Relaxed structures from a DFT study of interstitial Fe at the 90° Shockley partial in Si (Fd-3m)

They can include metastable forms and reference structures, such as a clean host or a free molecule. Learned potentials proposed many of the starting structures, and made any amorphous part.

The defect in the dipole's cell (FeSi576, net moment 2 μB), relaxed in r2SCAN:
577
Lattice="18.8602 -18.9094 0.0129 21.0645 18.9094 -0.0214 0 0 15.3992" pbc="T T T"
Si 19.639 -16.15 0.018
Si 21.827 -15.35 0.019
Si 15.073 -12.992 0.014
Si 21.737 -12.993 0.014
Si 17.295 -12.2 0.017
Si 23.921 -12.166 0.013
Si 10.55 -9.86 0.017
Si 17.264 -9.835 0.013
Si 23.895 -9.825 0.009
Si 19.489 -9.051 0.011
Si 19.521 -6.691 0.011
Si 26.117 -6.711 -0.001
Si 8.259 -5.882 0.01
Si 15.071 -5.895 0.006
Si 21.749 -5.902 0.008
Si 28.327 -5.949 0.025
Si 28.365 -3.61 0.022
Si 15.169 -3.529 0.005
Si 21.855 -3.543 0.008
Si 3.678 -2.757 0.02
Si 17.444 -2.757 0.005
Si 24.09 -2.753 -0.001
Si 17.74 -0.407 0.013
Si 1.082 0.397 0.03
Si 19.978 0.398 -0.005
Si 20.259 2.747 0.006
Si 34.014 2.707 0.012
Si 7.339 2.789 0.002
Si 13.745 2.893 0.017
Si 22.509 3.544 0.006
Si 15.955 3.602 0.007
Si 36.224 3.553 0.003
Si 29.356 5.849 0.028
Si 16.017 5.936 0.011
Si 22.617 5.903 0.004
Si 31.61 6.649 0.001
Si 18.227 6.709 0.004
Si 24.861 6.68 0.008
Si 24.892 9.047 0.004
Si 11.642 9.056 -0.006
Si 18.248 9.055 0.006
Si 13.854 9.801 0.035
Si 20.456 9.849 -0.001
Si 27.127 9.831 0.015
Si 20.421 12.205 -0.003
Si 27.102 12.206 0.002
Si 16.027 12.933 -0.005
Si 22.629 12.996 -0.005
Si 22.534 15.355 -0.008
Si 18.093 16.133 -0.016
Si 30.566 -2.873 0.132
Si 3.348 -0.398 0.082
Si 7.63 0.427 0.072
Si 29.313 3.458 0.065
Si 13.842 12.13 0.087
Si 13.35 0.611 0.264
Si 31.208 -0.62 0.652
Si 11.136 0.614 1.255
Si 33.376 -0.593 1.679
Si 11.72 -3.424 1.806
Si 10.578 2.865 1.76
Si 16.323 -16.146 1.94
Si 18.523 -15.345 1.944
Si 18.423 -12.988 1.939
Si 25.024 -12.96 1.923
Si 13.897 -12.254 1.938
Si 20.63 -12.198 1.937
Si 13.894 -9.862 1.93
Si 20.598 -9.842 1.934
Si 27.187 -9.82 1.907
Si 16.134 -9.062 1.939
Si 29.406 -9.095 1.928
Si 9.431 -9.038 1.944
Si 22.805 -9.044 1.935
Si 29.401 -6.775 1.935
Si 16.168 -6.686 1.941
Si 22.834 -6.693 1.933
Si 9.435 -6.634 1.931
Si 18.415 -5.908 1.938
Si 25.049 -5.913 1.926
Si 11.687 -5.822 1.87
Si 25.14 -3.56 1.927
Si 4.832 -3.534 1.949
Si 18.52 -3.544 1.94
Si 33.757 -2.889 1.932
Si 20.772 -2.752 1.931
Si 14.058 -2.701 1.909
Si 21.045 -0.4 1.915
Si 27.617 -0.438 1.876
Si 23.315 0.391 1.867
Si 37.712 0.402 1.915
Si 23.618 2.741 1.92
Si 4.075 2.76 1.934
Si 16.968 2.753 1.938
Si 32.732 3.383 1.929
Si 19.194 3.545 1.934
Si 25.91 3.495 1.92
Si 6.227 3.607 1.905
Si 12.712 3.727 1.922
Si 32.721 5.8 1.92
Si 19.298 5.9 1.93
Si 25.986 5.871 1.923
Si 12.735 6.033 1.933
Si 14.952 6.728 1.939
Si 21.522 6.697 1.929
Si 8.343 6.767 1.863
Si 28.265 9.036 1.941
Si 21.555 9.057 1.927
Si 17.155 9.842 1.933
Si 23.78 9.847 1.927
Si 17.12 12.184 1.933
Si 23.754 12.212 1.924
Si 19.309 12.988 1.924
Si 25.978 13.009 1.927
Si 19.204 15.339 1.911
Si 21.391 16.143 1.914
Si 21.082 18.503 1.927
Si 31.589 -5.992 2.02
Si 27.358 -2.795 1.955
Si 7.056 -2.706 1.957
Si 14.531 -0.373 2.01
Si 4.479 0.414 2.001
Si 16.749 0.4 1.962
Si 30.387 2.632 2.025
Si 28.246 6.639 1.967
Si 14.959 9.053 1.955
Si 31.577 -3.659 2.071
Si 6.792 -0.339 2.107
Si 29.821 0.316 2.293
Si 11.234 -0.343 3.463
Si 34.274 0.343 3.69
Si 9.468 3.682 3.695
Si 26.09 -9.07 3.84
Si 12.776 -9.031 3.847
Si 12.793 -6.631 3.825
Si 24.078 -2.76 3.848
Si 10.659 -2.649 3.754
Si 24.3 -0.406 3.822
Si 36.579 -0.415 3.792
Si 1.105 0.405 3.847
Si 26.521 0.365 3.772
Si 33.988 2.706 3.829
Si 13.685 2.781 3.829
Si 22.523 3.54 3.847
Si 36.211 3.534 3.835
Si 22.628 5.904 3.849
Si 9.45 6.007 3.764
Si 24.875 6.685 3.846
Si 24.909 9.062 3.847
Si 20.413 12.194 3.849
Si 27.145 12.255 3.848
Si 22.619 12.986 3.847
Si 22.516 15.343 3.839
Si 18.109 16.145 3.839
Si 19.647 -16.146 3.869
Si 21.832 -15.342 3.87
Si 15.066 -13.01 3.858
Si 21.735 -12.992 3.863
Si 17.289 -12.213 3.861
Si 23.927 -12.195 3.858
Si 10.548 -9.871 3.863
Si 23.891 -9.852 3.856
Si 17.263 -9.848 3.859
Si 19.489 -9.06 3.859
Si 19.522 -6.701 3.857
Si 26.094 -6.743 3.85
Si 28.308 -6.04 3.856
Si 15.055 -5.87 3.864
Si 21.746 -5.905 3.856
Si 8.322 -5.802 3.865
Si 28.334 -3.733 3.864
Si 34.818 -3.613 3.881
Si 15.129 -3.493 3.87
Si 21.851 -3.55 3.852
Si 8.309 -3.388 3.855
Si 3.653 -2.765 3.863
Si 17.424 -2.744 3.867
Si 3.336 -0.405 3.871
Si 17.725 -0.395 3.923
Si 13.431 0.424 3.902
Si 19.996 0.395 3.874
Si 20.273 2.748 3.856
Si 26.987 2.695 3.874
Si 7.295 2.892 3.857
Si 15.903 3.549 3.859
Si 29.357 5.817 3.914
Si 15.995 5.899 3.862
Si 31.608 6.633 3.853
Si 18.209 6.686 3.854
Si 11.643 6.772 3.853
Si 18.239 9.035 3.853
Si 11.638 9.091 3.86
Si 13.855 9.819 3.876
Si 20.445 9.838 3.852
Si 27.148 9.863 3.858
Si 13.838 12.144 3.906
Si 16.019 12.954 3.864
Si 30.469 -2.87 4.019
Si 29.325 3.414 3.974
Si 7.704 0.602 4.123
Si 29.91 -0.618 4.519
Si 9.908 0.607 5.124
Si 27.7 -0.614 5.523
Si 10.445 2.851 5.628
Si 11.71 -3.435 5.739
Si 33.416 -0.431 5.714
Si 37.706 0.397 5.709
Si 8.357 6.748 5.715
Si 21.108 18.511 5.746
Si 16.301 -16.154 5.786
Si 18.508 -15.356 5.792
Si 18.414 -12.997 5.79
Si 25.024 -12.945 5.796
Si 13.94 -12.206 5.783
Si 20.623 -12.207 5.789
Si 20.589 -9.852 5.786
Si 13.915 -9.83 5.77
Si 27.195 -9.829 5.76
Si 22.796 -9.06 5.78
Si 29.4 -9.065 5.795
Si 9.429 -9.047 5.789
Si 16.151 -9.048 5.782
Si 16.182 -6.681 5.778
Si 22.819 -6.713 5.782
Si 29.398 -6.743 5.803
Si 9.433 -6.646 5.785
Si 31.603 -6.001 5.843
Si 18.427 -5.906 5.781
Si 25.029 -5.943 5.776
Si 11.681 -5.832 5.763
Si 25.094 -3.607 5.778
Si 4.815 -3.549 5.78
Si 18.535 -3.547 5.78
Si 27.304 -2.897 5.771
Si 20.786 -2.752 5.78
Si 33.705 -2.794 5.783
Si 7.025 -2.708 5.771
Si 14.018 -2.696 5.818
Si 21.069 -0.402 5.791
Si 4.319 0.408 5.822
Si 16.589 0.404 5.845
Si 23.31 0.401 5.772
Si 16.956 2.745 5.785
Si 4.079 2.772 5.783
Si 23.602 2.751 5.78
Si 19.189 3.538 5.777
Si 25.876 3.524 5.779
Si 32.857 3.508 5.785
Si 6.236 3.63 5.801
Si 12.658 3.583 5.755
Si 12.703 5.928 5.763
Si 19.296 5.897 5.778
Si 25.974 5.891 5.779
Si 32.784 5.881 5.774
Si 14.916 6.694 5.783
Si 21.523 6.689 5.774
Si 28.23 6.66 5.809
Si 14.937 9.035 5.797
Si 21.555 9.05 5.774
Si 28.258 9.048 5.787
Si 17.144 9.816 5.777
Si 23.779 9.836 5.773
Si 17.121 12.157 5.774
Si 23.749 12.201 5.769
Si 19.305 12.987 5.772
Si 25.97 12.997 5.771
Si 19.218 15.344 5.765
Si 21.404 16.147 5.767
Si 31.58 -3.678 5.894
Si 6.527 -0.373 5.883
Si 14.266 -0.336 5.947
Si 30.635 2.676 5.886
Si 31.229 0.367 6.171
Si 9.814 -0.374 7.309
Si 26.786 0.329 7.545
Si 10.408 -2.681 7.596
Si 24.46 -0.411 7.642
Si 34.519 0.372 7.6
Si 9.465 3.675 7.588
Si 9.442 5.998 7.641
Si 19.641 -16.149 7.718
Si 21.829 -15.347 7.719
Si 15.072 -12.995 7.714
Si 21.739 -12.99 7.713
Si 17.294 -12.201 7.716
Si 23.924 -12.161 7.712
Si 10.549 -9.863 7.716
Si 17.263 -9.836 7.712
Si 23.9 -9.82 7.708
Si 12.785 -9.051 7.697
Si 19.489 -9.051 7.711
Si 26.107 -9.038 7.685
Si 12.815 -6.666 7.674
Si 19.522 -6.691 7.712
Si 26.129 -6.699 7.701
Si 8.259 -5.882 7.709
Si 15.071 -5.896 7.705
Si 21.75 -5.901 7.709
Si 28.341 -5.931 7.724
Si 28.388 -3.586 7.736
Si 34.813 -3.633 7.681
Si 8.184 -3.509 7.698
Si 15.169 -3.53 7.704
Si 21.858 -3.542 7.709
Si 3.678 -2.756 7.721
Si 17.443 -2.757 7.704
Si 24.094 -2.754 7.703
Si 17.74 -0.408 7.712
Si 36.728 -0.409 7.663
Si 1.087 0.398 7.731
Si 19.978 0.397 7.693
Si 20.259 2.747 7.705
Si 27.026 2.691 7.667
Si 34.016 2.707 7.713
Si 7.34 2.79 7.701
Si 13.744 2.892 7.716
Si 29.336 3.426 7.747
Si 22.509 3.543 7.703
Si 36.225 3.55 7.704
Si 15.954 3.601 7.705
Si 29.363 5.826 7.722
Si 16.017 5.936 7.706
Si 22.617 5.902 7.703
Si 31.609 6.645 7.698
Si 11.646 6.74 7.683
Si 18.226 6.71 7.703
Si 24.861 6.679 7.704
Si 24.892 9.046 7.702
Si 11.644 9.063 7.691
Si 18.248 9.057 7.706
Si 13.85 9.822 7.723
Si 20.455 9.85 7.699
Si 27.127 9.831 7.711
Si 20.42 12.205 7.697
Si 27.102 12.207 7.7
Si 16.021 12.941 7.69
Si 22.629 12.996 7.696
Si 22.534 15.355 7.694
Si 18.108 16.135 7.687
Si 3.351 -0.397 7.782
Si 7.631 0.428 7.771
Si 13.829 12.155 7.755
Si 30.603 -2.86 7.859
Si 13.349 0.611 7.962
Si 31.135 -0.615 8.36
Si 11.136 0.614 8.954
Si 33.339 -0.605 9.357
Si 11.72 -3.423 9.505
Si 10.578 2.865 9.459
Si 16.324 -16.145 9.642
Si 18.525 -15.344 9.644
Si 18.424 -12.987 9.638
Si 25.025 -12.959 9.623
Si 13.898 -12.252 9.637
Si 20.631 -12.197 9.636
Si 13.894 -9.86 9.629
Si 20.599 -9.841 9.633
Si 27.188 -9.82 9.607
Si 16.134 -9.061 9.639
Si 29.404 -9.094 9.627
Si 9.431 -9.038 9.641
Si 22.807 -9.042 9.634
Si 29.4 -6.773 9.635
Si 16.168 -6.685 9.641
Si 22.837 -6.692 9.633
Si 9.435 -6.634 9.629
Si 18.415 -5.907 9.637
Si 25.052 -5.909 9.626
Si 11.687 -5.822 9.568
Si 25.149 -3.558 9.63
Si 4.832 -3.534 9.649
Si 18.52 -3.544 9.64
Si 33.756 -2.892 9.622
Si 20.77 -2.752 9.629
Si 14.058 -2.701 9.608
Si 21.045 -0.4 9.611
Si 27.623 -0.43 9.593
Si 23.315 0.39 9.56
Si 37.712 0.404 9.615
Si 23.618 2.74 9.616
Si 4.076 2.761 9.634
Si 16.968 2.754 9.636
Si 32.731 3.391 9.628
Si 19.194 3.545 9.632
Si 25.909 3.494 9.609
Si 6.227 3.607 9.605
Si 12.712 3.727 9.621
Si 32.722 5.805 9.619
Si 19.298 5.9 9.629
Si 25.986 5.871 9.618
Si 12.735 6.034 9.629
Si 14.952 6.729 9.631
Si 21.521 6.697 9.627
Si 8.343 6.767 9.562
Si 28.265 9.036 9.634
Si 14.959 9.054 9.638
Si 21.555 9.057 9.626
Si 17.153 9.848 9.631
Si 23.78 9.847 9.625
Si 17.115 12.193 9.63
Si 23.754 12.212 9.623
Si 19.307 12.99 9.623
Si 25.978 13.009 9.626
Si 19.205 15.34 9.618
Si 21.392 16.144 9.618
Si 21.083 18.503 9.626
Si 31.594 -6.013 9.715
Si 27.367 -2.787 9.668
Si 7.057 -2.706 9.656
Si 14.531 -0.373 9.709
Si 4.481 0.414 9.701
Si 16.749 0.4 9.66
Si 30.388 2.632 9.731
Si 28.246 6.639 9.652
Si 31.59 -3.69 9.79
Si 6.793 -0.34 9.807
Si 29.824 0.315 10.047
Si 11.234 -0.342 11.162
Si 34.257 0.345 11.363
Si 9.468 3.679 11.394
Si 26.093 -9.066 11.539
Si 12.777 -9.028 11.546
Si 12.793 -6.629 11.524
Si 24.074 -2.76 11.545
Si 10.659 -2.649 11.453
Si 24.287 -0.405 11.52
Si 36.568 -0.414 11.485
Si 1.104 0.405 11.546
Si 26.501 0.374 11.47
Si 33.987 2.713 11.524
Si 13.686 2.781 11.527
Si 22.523 3.541 11.543
Si 36.211 3.537 11.536
Si 22.628 5.905 11.547
Si 9.449 6.003 11.463
Si 24.874 6.686 11.542
Si 24.909 9.062 11.545
Si 20.412 12.194 11.548
Si 27.145 12.254 11.546
Si 22.619 12.986 11.546
Si 22.516 15.342 11.541
Si 18.097 16.148 11.541
Si 19.648 -16.145 11.569
Si 21.833 -15.342 11.57
Si 15.067 -13.007 11.558
Si 21.735 -12.991 11.562
Si 17.29 -12.211 11.561
Si 23.928 -12.193 11.557
Si 10.548 -9.866 11.562
Si 17.264 -9.847 11.558
Si 23.893 -9.849 11.555
Si 19.489 -9.06 11.558
Si 19.522 -6.7 11.556
Si 26.101 -6.736 11.55
Si 28.314 -6.019 11.554
Si 15.055 -5.869 11.563
Si 21.746 -5.905 11.555
Si 8.322 -5.803 11.564
Si 28.363 -3.705 11.58
Si 21.849 -3.55 11.55
Si 34.798 -3.599 11.586
Si 15.129 -3.492 11.569
Si 8.31 -3.388 11.554
Si 3.653 -2.767 11.564
Si 17.423 -2.743 11.566
Si 3.335 -0.406 11.569
Si 17.724 -0.394 11.621
Si 13.431 0.424 11.601
Si 19.995 0.396 11.571
Si 20.272 2.748 11.554
Si 26.97 2.702 11.572
Si 7.294 2.89 11.556
Si 29.299 3.447 11.646
Si 15.903 3.551 11.557
Si 29.351 5.841 11.606
Si 15.994 5.902 11.558
Si 31.609 6.641 11.551
Si 18.209 6.687 11.552
Si 11.642 6.767 11.551
Si 18.238 9.037 11.55
Si 11.637 9.085 11.556
Si 13.861 9.792 11.57
Si 20.445 9.838 11.551
Si 27.149 9.862 11.553
Si 13.854 12.11 11.585
Si 16.018 12.963 11.566
Si 30.507 -2.846 11.723
Si 7.704 0.601 11.823
Si 29.876 -0.59 12.289
Si 9.908 0.606 12.824
Si 27.668 -0.588 13.232
Si 10.445 2.85 13.328
Si 11.71 -3.434 13.439
Si 33.423 -0.41 13.394
Si 37.698 0.397 13.405
Si 8.353 6.737 13.413
Si 21.103 18.511 13.442
Si 16.3 -16.154 13.486
Si 18.508 -15.356 13.492
Si 18.414 -12.997 13.489
Si 25.019 -12.95 13.496
Si 13.946 -12.198 13.483
Si 20.623 -12.207 13.488
Si 20.588 -9.852 13.486
Si 13.918 -9.824 13.47
Si 27.185 -9.842 13.459
Si 22.796 -9.059 13.479
Si 29.391 -9.089 13.494
Si 9.429 -9.045 13.489
Si 16.153 -9.044 13.481
Si 29.367 -6.772 13.502
Si 16.183 -6.678 13.478
Si 22.818 -6.713 13.48
Si 9.434 -6.644 13.485
Si 31.602 -6.144 13.547
Si 18.427 -5.904 13.48
Si 25.028 -5.942 13.473
Si 11.681 -5.831 13.463
Si 4.817 -3.551 13.48
Si 25.091 -3.606 13.474
Si 18.534 -3.546 13.479
Si 27.296 -2.882 13.469
Si 20.784 -2.751 13.478
Si 33.68 -2.805 13.501
Si 7.026 -2.709 13.471
Si 14.019 -2.695 13.518
Si 21.063 -0.401 13.49
Si 4.317 0.406 13.522
Si 16.59 0.406 13.545
Si 23.301 0.403 13.47
Si 16.955 2.747 13.484
Si 4.077 2.77 13.483
Si 23.597 2.753 13.479
Si 19.19 3.538 13.476
Si 25.869 3.532 13.48
Si 32.864 3.526 13.482
Si 6.234 3.625 13.5
Si 12.659 3.581 13.454
Si 12.703 5.926 13.462
Si 19.296 5.897 13.476
Si 25.97 5.897 13.479
Si 32.789 5.897 13.473
Si 14.917 6.689 13.485
Si 21.523 6.689 13.473
Si 28.225 6.67 13.508
Si 14.94 9.028 13.5
Si 21.555 9.049 13.473
Si 28.257 9.054 13.486
Si 17.145 9.815 13.476
Si 23.78 9.835 13.472
Si 17.121 12.157 13.473
Si 23.749 12.2 13.468
Si 19.305 12.988 13.471
Si 25.97 12.994 13.47
Si 19.21 15.346 13.464
Si 21.399 16.147 13.466
Si 31.581 -3.867 13.575
Si 6.526 -0.375 13.583
Si 14.267 -0.335 13.646
Si 30.6 2.794 13.573
Fe 31.462 -1.641 13.691
Si 31.228 0.57 13.969
Si 9.814 -0.374 15.009
Si 26.761 0.34 15.247
Si 10.408 -2.682 15.296
Si 24.445 -0.409 15.342
Si 34.524 0.375 15.298
Si 9.464 3.673 15.288
Si 9.441 5.995 15.342
Si 12.786 -9.05 15.397
Si 26.101 -9.048 15.385
Si 12.815 -6.665 15.375
Si 34.794 -3.645 15.389
Si 8.185 -3.51 15.398
Si 36.729 -0.411 15.362
Si 27.014 2.701 15.369
Si 11.646 6.734 15.384
